Relaxed structures from a DFT study of interstitial N in a stack of amorphous HfO2 between TaN(001) electrodes

They can include metastable forms and reference structures, such as a clean host or a free molecule. Learned potentials proposed many of the starting structures, and made any amorphous part.

A periodic cell (Hf57N66O114Ta65), relaxed in r2SCAN:
302
Lattice="11.2093 0 0 0 11.2093 0 0.0931 0.4669 27.5963" pbc="T T T"
Ta 7.061 1.6 0.02
N 10.992 4.527 0.029
Ta 8.239 8.529 0.049
Ta 3.003 0.721 0.133
Ta 4.716 3.138 0.121
Ta 6.355 5.626 0.059
N 8.428 6.277 0.059
Ta 10.543 6.936 0.062
N 5.802 8.037 0.137
Ta 1.012 9.324 0.069
Ta 9.785 10.898 0.067
N 0.726 0.256 0.178
N 9.316 1.947 0.195
Ta 0.35 2.37 0.215
Ta 1.977 4.817 0.158
Ta 3.57 7.523 0.2
N 3.297 9.75 0.244
Ta 5.392 10.409 0.171
N 7.601 10.636 0.176
Ta 1.585 7.195 2.029
Ta 2.33 2.921 2.125
N 8.903 4.205 2.066
Ta 3.974 5.475 2.071
N 7.977 8.32 2.075
Ta 4.992 1.148 2.162
Ta 6.729 3.684 2.156
N 6.187 5.842 2.172
Ta 8.386 6.228 2.25
N 10.599 6.724 2.248
Ta 10.145 8.91 2.192
N 9.672 11.218 2.217
N 2.721 0.796 2.26
Ta 9.164 2.131 2.304
N 0.192 2.325 2.327
N 4.524 3.322 2.302
N 1.223 9.253 2.29
N 5.553 10.176 2.261
Ta 0.599 0.091 2.382
N 7.144 1.471 2.414
Ta 10.968 4.545 2.447
N 1.856 5.074 2.43
N 3.697 7.678 2.399
Ta 5.868 8.004 2.423
Ta 3.362 9.886 2.439
Ta 7.688 10.479 2.378
Ta 8.952 4.151 4.35
N 4.188 5.341 4.31
Ta 7.959 8.5 4.287
Ta 2.86 0.57 4.414
N 4.949 1.172 4.381
Ta 0.165 2.579 4.418
N 6.734 3.8 4.365
Ta 6.257 6.006 4.374
Ta 10.522 6.616 4.431
N 1.526 7.216 4.367
Ta 5.345 10.226 4.445
Ta 9.846 10.943 4.411
N 9.271 1.889 4.518
N 2.38 2.875 4.478
Ta 3.789 7.484 4.545
N 10.148 8.768 4.548
Ta 1.056 9.44 4.49
N 0.708 0.448 4.566
Ta 2.073 5.115 4.625
N 8.396 6.316 4.568
N 3.226 9.604 4.646
N 7.576 10.655 4.641
Ta 7.084 1.594 4.684
Ta 4.627 3.27 4.652
N 11.12 4.635 4.722
N 5.843 8.148 4.705
N 8.022 8.387 6.37
N 2.947 0.818 6.576
N 0.152 2.321 6.613
N 8.763 4.248 6.556
Ta 4.019 5.556 6.637
N 6.264 5.804 6.615
N 10.656 6.705 6.641
N 0.994 9.159 6.59
N 9.771 11.069 6.639
Ta 5.081 1.268 6.664
Ta 9.212 2.105 6.713
Ta 6.706 3.601 6.666
N 1.855 4.864 6.702
Ta 1.655 7.043 6.667
N 3.706 7.789 6.71
N 5.377 10.253 6.687
Ta 0.799 0.195 6.773
N 7.242 1.329 6.832
N 4.411 3.413 6.771
Ta 3.09 9.891 6.785
Ta 2.258 2.78 6.933
Ta 8.428 6.374 6.904
Ta 5.929 8.036 6.853
Ta 10.058 8.858 6.919
Ta 10.901 4.483 6.97
Ta 7.64 10.406 6.963
Ta 2.785 0.759 8.824
Ta 4.707 3.234 8.844
Ta 2 5.187 8.81
N 1.61 7.245 8.811
Ta 1.039 9.317 8.769
N 4.942 1.044 8.851
Ta 7.01 1.715 8.914
N 9.263 1.963 8.898
Ta 0.228 2.497 8.872
N 6.791 3.832 8.86
Ta 8.998 4.132 8.921
N 4.155 5.461 8.861
Ta 6.279 6.014 8.873
Ta 10.545 6.834 8.876
Ta 3.94 7.642 8.858
Ta 5.461 10.02 8.888
Ta 9.746 11.053 8.857
N 0.621 0.322 8.981
Ta 7.994 8.434 9.037
N 3.227 9.762 8.997
N 2.46 2.969 9.142
N 11.143 4.729 9.211
N 8.462 6.277 9.193
N 10.149 8.953 9.242
N 7.551 10.683 9.153
N 5.925 8.036 9.643
O 1.113 9.293 10.834
O 3.042 0.769 10.948
O 6.807 1.393 10.885
O 2.005 5.185 10.917
O 0.281 2.556 10.988
O 9.145 4.285 10.957
O 6.475 5.838 10.979
O 10.511 6.851 11.031
O 3.713 7.726 10.982
O 5.119 10.164 11.009
O 9.651 11.139 11.032
O 4.627 3.112 11.085
N 8.133 8.554 11.132
Hf 7.688 10.624 11.32
Hf 2.426 2.999 11.365
Hf 2.998 9.742 11.446
Hf 8.451 6.176 11.535
Hf 11.132 4.702 11.62
Hf 10.405 9.008 11.556
Hf 5.009 1.03 11.809
Hf 5.81 7.674 11.775
Hf 10.816 1.318 12.549
Hf 2.806 6.397 12.459
O 4.747 6.14 12.753
O 11.229 10.54 12.799
O 6.422 11.185 12.846
Hf 5.351 4.186 12.883
O 3.171 4.272 13.036
O 2.466 8.351 12.957
O 1.774 1.87 13.051
O 9.653 5.488 13.103
O 7.411 7.095 13.094
O 7.297 4.159 13.17
O 3.4 10.732 13.227
O 8.943 1.693 13.285
O 0.981 5.743 13.282
O 10.819 3.339 13.421
O 8.642 10.033 13.423
O 4.936 2.195 13.511
O 10.555 8.172 13.489
O 5.325 8.599 13.629
Hf 1.544 3.768 14.103
Hf 8.923 3.706 14.155
Hf 7.606 0.482 14.341
O 0.142 0.912 14.639
Hf 10.801 6.495 14.611
Hf 7.276 8.399 14.597
Hf 3.54 8.866 14.594
Hf 10.437 9.95 14.596
Hf 2.362 0.655 14.695
O 5.289 4.335 15.046
O 3.064 6.927 15.024
O 1.696 9.919 15.108
O 6.988 2.067 15.367
O 2.784 2.692 15.376
O 6.564 10.157 15.379
O 4.2 0.443 15.596
O 9.375 5.332 15.581
Hf 4.852 2.406 15.715
O 0.788 4.99 15.737
O 9.037 8.691 15.75
O 9.051 11.369 15.726
O 6.639 7.142 15.928
O 0.591 7.602 16.02
O 9.423 2.791 16.054
Hf 10.847 1.262 16.547
Hf 5.985 5.463 16.563
O 10.922 10.322 16.622
Hf 2.19 6.189 16.703
O 3.626 9.281 16.709
O 1.676 0.886 16.913
Hf 5.451 10.569 17.038
Hf 1.318 9.236 17.082
O 4.128 5.694 17.216
O 5.741 1.396 17.32
O 7.041 3.865 17.305
Hf 10.137 4.506 17.295
Hf 7.797 1.819 17.366
O 0.348 3.03 17.43
Hf 9.06 9.797 17.508
O 7.385 10.914 17.793
O 4.108 3.059 17.904
O 9.598 0.711 18.097
O 2.222 7.616 18.065
Hf 2.088 2.441 18.207
O 5.628 8.873 18.298
O 8.806 5.594 18.446
O 11.249 5.914 18.465
O 10.781 8.735 18.543
O 9.206 3.131 18.632
O 2.253 4.693 18.584
O 8.211 8.303 18.674
O 4.316 11.044 18.738
O 6.172 5.783 18.753
Hf 3.691 8.935 18.904
O 1.895 10.001 18.94
Hf 4.223 5.039 19.245
Hf 4.944 1.619 19.311
O 6.924 2.269 19.346
Hf 7.509 4.287 19.355
Hf 9.723 7.161 19.403
O 0.781 1.597 19.6
O 4.19 7.097 19.622
Hf 6.441 7.7 19.734
Hf 9.98 1.596 19.92
O 3.105 2.207 20.091
Hf 1.266 5.652 20.137
O 10.394 10.81 20.376
Hf 0.764 9.623 20.498
O 5.44 3.929 20.622
O 8.373 0.717 20.78
O 8.003 6.649 20.78
O 1.654 7.648 20.875
O 0.741 3.925 20.972
O 3.178 5.339 21.047
O 10.613 6.008 21.034
O 4.194 9.214 20.97
O 7.068 9.262 21.02
O 5.515 0.839 21.097
O 8.434 3.545 21.058
O 10.215 8.528 21.111
Hf 1.58 1.962 21.518
O 5.612 6.868 21.53
Hf 8.858 10.165 21.665
Hf 7.14 1.896 21.797
O 10.663 2.041 21.84
Hf 3.553 7.4 21.842
O 1.681 10.963 21.763
Hf 10.108 4.189 22.037
Hf 5.583 10.24 22.138
Hf 4.582 4.253 22.548
Hf 7.231 6.892 22.706
O 2.897 3.066 22.79
Hf 10.452 7.314 22.761
O 7.16 11.285 22.898
O 9.165 5.764 23.156
O 8.707 8.447 23.188
O 9.844 11.055 23.197
O 5.842 2.6 23.271
O 6.489 5.061 23.336
O 2.644 8.662 23.317
O 8.694 2.702 23.408
O 3.898 6.023 23.381
O 4.229 11.127 23.426
O 5.925 8.551 23.452
O 11.198 3.769 23.646
O 0.79 6.371 23.623
O 1.214 1.34 23.664
Hf 2.321 10.699 23.803
O 11.22 8.881 23.879
Hf 10.389 1.692 24.042
Hf 7.401 3.76 24.693
Hf 2.275 2.918 24.81
Hf 9.575 9.752 24.819
Hf 5.258 1.211 24.881
O 4.232 3.765 24.89
Hf 1.518 7.873 25.006
Hf 11.09 5.048 25.259
O 3.087 1.172 25.372
Hf 4.209 5.771 25.399
O 7.129 1.887 25.487
Hf 5.846 8.605 25.473
O 9.856 0.486 25.608
O 9.127 4.448 25.564
O 2.023 5.192 25.576
O 6.128 6.557 25.551
O 3.733 7.83 25.608
O 7.846 9.003 25.636
O 1.671 9.88 25.561
O 0.389 2.851 25.748
O 10.769 7.001 25.654
O 5.521 10.582 25.686
N 6.665 4.145 26.676
N 10.354 9.385 26.728
N 5.047 1.65 26.909
N 1.612 7.529 27.332
N 2.622 3.244 27.398
N 4.235 5.778 27.503
Ta 8.703 4.482 27.587

A periodic cell (Hf57N66O114Ta65), relaxed in r2SCAN:
302
Lattice="11.2093 0 0 0 11.2093 0 0.0931 0.4669 27.5963" pbc="T T T"
Ta 7.059 1.6 0.026
N 10.992 4.524 0.024
Ta 3.002 0.722 0.136
Ta 4.718 3.136 0.131
Ta 6.356 5.627 0.066
N 8.428 6.278 0.057
Ta 10.537 6.936 0.065
N 5.805 8.038 0.147
Ta 8.234 8.529 0.064
Ta 1.013 9.32 0.069
Ta 9.785 10.895 0.072
N 0.725 0.253 0.181
N 9.313 1.944 0.194
Ta 0.348 2.368 0.212
Ta 1.973 4.812 0.155
Ta 3.569 7.526 0.201
N 3.298 9.752 0.246
Ta 5.391 10.408 0.175
N 7.6 10.636 0.189
Ta 1.584 7.198 2.023
Ta 2.331 2.924 2.124
N 8.918 4.202 2.055
Ta 3.972 5.481 2.072
N 7.981 8.314 2.107
Ta 4.987 1.141 2.174
Ta 6.734 3.688 2.165
N 6.184 5.847 2.18
Ta 8.385 6.217 2.242
Ta 10.137 8.914 2.205
N 9.671 11.222 2.221
N 2.716 0.798 2.263
Ta 9.156 2.13 2.303
N 0.191 2.324 2.318
N 4.526 3.324 2.308
N 10.598 6.726 2.253
N 1.222 9.254 2.285
N 5.557 10.176 2.264
Ta 0.599 0.094 2.384
N 7.138 1.468 2.421
Ta 10.977 4.546 2.447
N 1.858 5.079 2.424
N 3.697 7.682 2.399
Ta 5.869 8.008 2.449
Ta 3.361 9.887 2.441
Ta 7.691 10.478 2.392
Ta 8.947 4.159 4.335
N 4.173 5.349 4.322
Ta 7.942 8.508 4.316
Ta 2.841 0.573 4.418
N 4.931 1.172 4.401
Ta 0.171 2.581 4.408
N 6.742 3.814 4.371
Ta 6.249 6.019 4.378
Ta 10.532 6.621 4.434
N 1.522 7.218 4.358
Ta 5.333 10.227 4.449
Ta 9.846 10.951 4.412
N 9.264 1.898 4.52
N 2.377 2.876 4.475
Ta 3.788 7.496 4.549
Ta 1.046 9.441 4.473
N 0.697 0.45 4.577
Ta 4.64 3.274 4.638
Ta 2.049 5.106 4.617
N 8.395 6.325 4.559
N 10.141 8.77 4.564
N 3.214 9.608 4.643
N 7.57 10.662 4.649
Ta 7.069 1.607 4.687
N 11.104 4.631 4.727
N 5.849 8.153 4.751
N 8.758 4.233 6.544
N 8.024 8.356 6.459
N 2.937 0.835 6.58
N 0.149 2.335 6.61
Ta 4.008 5.555 6.637
N 6.252 5.815 6.609
N 10.664 6.714 6.637
N 1.022 9.165 6.585
N 9.767 11.085 6.64
Ta 5.075 1.259 6.691
Ta 9.21 2.122 6.714
Ta 6.689 3.608 6.665
N 1.846 4.87 6.699
Ta 1.674 7.049 6.66
N 3.724 7.806 6.696
N 5.366 10.247 6.678
Ta 0.789 0.204 6.787
N 7.24 1.337 6.828
N 4.394 3.41 6.752
Ta 3.089 9.908 6.774
Ta 2.248 2.791 6.946
Ta 8.443 6.334 6.887
Ta 5.901 8.032 6.935
Ta 10.089 8.874 6.911
Ta 7.642 10.416 6.93
Ta 10.9 4.5 6.971
Ta 2.756 0.743 8.827
Ta 4.695 3.218 8.839
Ta 1.998 5.173 8.812
N 1.588 7.241 8.815
Ta 3.859 7.619 8.833
Ta 1.004 9.333 8.768
N 4.932 1.04 8.882
Ta 7.016 1.72 8.906
N 9.257 1.969 8.89
Ta 0.219 2.502 8.877
N 6.787 3.826 8.872
Ta 8.996 4.156 8.908
N 4.144 5.435 8.868
Ta 6.255 5.955 8.858
Ta 10.556 6.827 8.871
Ta 5.425 10.089 8.864
Ta 9.751 11.053 8.852
N 0.609 0.337 9.008
Ta 8.002 8.449 8.974
N 3.207 9.755 9
N 7.546 10.685 9.125
N 2.459 2.956 9.154
N 11.142 4.727 9.223
N 8.454 6.3 9.166
N 10.123 8.943 9.245
N 5.91 8.04 9.369
O 1.103 9.282 10.841
O 3.045 0.739 10.949
O 6.797 1.379 10.878
O 9.132 4.301 10.949
O 2.008 5.188 10.922
O 6.462 5.889 10.929
O 0.273 2.562 10.993
O 10.486 6.861 11.027
O 3.735 7.723 10.959
O 5.152 10.1 11.004
O 9.633 11.119 11.025
O 4.622 3.105 11.101
N 8.036 8.539 11.086
Hf 7.662 10.619 11.303
Hf 2.422 3.011 11.367
Hf 2.995 9.741 11.432
Hf 8.436 6.186 11.52
Hf 10.402 9.019 11.545
Hf 11.124 4.711 11.62
Hf 5.815 7.732 11.699
Hf 4.997 1.032 11.819
Hf 10.811 1.325 12.548
Hf 2.823 6.398 12.464
O 4.772 6.151 12.717
O 11.22 10.546 12.792
O 6.413 11.187 12.842
Hf 5.339 4.189 12.9
O 2.479 8.357 12.941
O 1.775 1.875 13.046
O 3.17 4.288 13.051
O 9.642 5.496 13.099
O 7.388 7.095 13.063
O 7.29 4.163 13.152
O 3.416 10.735 13.216
O 8.937 1.693 13.279
O 0.978 5.75 13.278
O 10.81 3.345 13.421
O 8.628 10.017 13.399
O 4.925 2.19 13.517
O 10.55 8.173 13.473
O 5.328 8.597 13.572
Hf 8.914 3.712 14.148
Hf 1.536 3.772 14.103
Hf 7.601 0.478 14.333
O 0.145 0.917 14.632
Hf 10.796 6.499 14.603
Hf 7.27 8.395 14.566
Hf 3.556 8.877 14.576
Hf 10.43 9.947 14.586
Hf 2.365 0.66 14.688
O 3.074 6.928 14.997
O 5.29 4.332 15.05
O 1.708 9.922 15.093
O 6.98 2.055 15.366
O 2.778 2.694 15.377
O 6.547 10.145 15.36
O 4.197 0.443 15.597
O 9.373 5.328 15.577
Hf 4.847 2.404 15.728
O 0.787 4.997 15.734
O 9.033 8.68 15.732
O 9.056 11.352 15.701
O 6.631 7.14 15.9
O 9.415 2.785 16.048
O 0.598 7.609 16.002
Hf 10.844 1.258 16.538
Hf 5.988 5.467 16.564
O 10.923 10.315 16.608
Hf 2.199 6.196 16.682
O 3.631 9.276 16.695
O 1.672 0.88 16.907
Hf 5.453 10.562 17.034
Hf 1.327 9.242 17.068
O 4.128 5.692 17.208
O 5.74 1.388 17.323
O 7.038 3.861 17.301
Hf 10.136 4.503 17.292
Hf 7.793 1.818 17.366
O 0.346 3.026 17.416
Hf 9.063 9.783 17.496
O 7.389 10.903 17.771
O 4.105 3.05 17.894
O 2.224 7.616 18.05
O 9.595 0.705 18.085
Hf 2.085 2.44 18.201
O 5.627 8.867 18.293
O 8.802 5.589 18.442
O 11.243 5.911 18.464
O 10.775 8.731 18.534
O 9.205 3.126 18.629
O 2.252 4.689 18.58
O 6.171 5.782 18.749
O 8.209 8.297 18.667
O 4.316 11.037 18.734
Hf 3.691 8.931 18.901
O 1.894 9.997 18.932
Hf 4.22 5.038 19.243
Hf 4.94 1.612 19.312
O 6.922 2.265 19.341
Hf 7.505 4.283 19.354
Hf 9.721 7.157 19.402
O 0.777 1.596 19.592
O 4.188 7.092 19.617
Hf 6.439 7.698 19.736
Hf 9.978 1.589 19.915
O 3.101 2.204 20.083
Hf 1.263 5.648 20.133
O 10.392 10.806 20.372
Hf 0.764 9.62 20.492
O 5.436 3.927 20.617
O 8.37 0.713 20.776
O 8 6.646 20.777
O 1.655 7.647 20.866
O 0.739 3.921 20.969
O 3.176 5.337 21.044
O 10.613 6.006 21.034
O 4.197 9.209 20.965
O 7.069 9.26 21.018
O 5.515 0.834 21.095
O 8.431 3.542 21.056
O 10.215 8.525 21.109
Hf 1.575 1.958 21.515
O 5.611 6.868 21.529
Hf 8.858 10.163 21.665
Hf 7.141 1.892 21.799
O 10.66 2.037 21.835
Hf 3.55 7.397 21.842
O 1.68 10.96 21.756
Hf 10.106 4.185 22.035
Hf 5.583 10.235 22.141
Hf 4.578 4.25 22.55
Hf 7.23 6.889 22.707
O 2.893 3.061 22.783
Hf 10.451 7.312 22.762
O 7.162 11.279 22.896
O 9.163 5.762 23.154
O 8.706 8.444 23.188
O 9.842 11.051 23.198
O 5.841 2.594 23.27
O 6.488 5.057 23.334
O 2.643 8.66 23.313
O 8.692 2.697 23.407
O 3.897 6.021 23.38
O 4.229 11.123 23.426
O 5.928 8.55 23.455
O 11.196 3.766 23.644
O 0.789 6.369 23.623
O 1.212 1.336 23.66
Hf 2.32 10.696 23.8
O 11.219 8.879 23.881
Hf 10.387 1.688 24.043
Hf 7.397 3.756 24.695
Hf 2.273 2.917 24.805
Hf 9.574 9.748 24.825
Hf 5.255 1.208 24.885
O 4.229 3.767 24.874
Hf 1.516 7.872 25.009
Hf 11.089 5.048 25.258
O 3.087 1.173 25.369
Hf 4.212 5.771 25.402
O 7.127 1.885 25.49
Hf 5.849 8.603 25.479
O 9.855 0.482 25.61
O 9.125 4.444 25.561
O 2.022 5.183 25.573
O 6.13 6.556 25.553
O 3.734 7.829 25.607
O 7.848 9.002 25.647
O 1.672 9.879 25.56
O 0.387 2.845 25.745
O 10.766 6.999 25.655
O 5.522 10.581 25.689
N 6.661 4.145 26.679
N 10.352 9.383 26.733
N 5.046 1.651 26.913
N 1.612 7.525 27.325
N 2.623 3.243 27.398
N 4.233 5.777 27.505
Ta 8.702 4.479 27.584
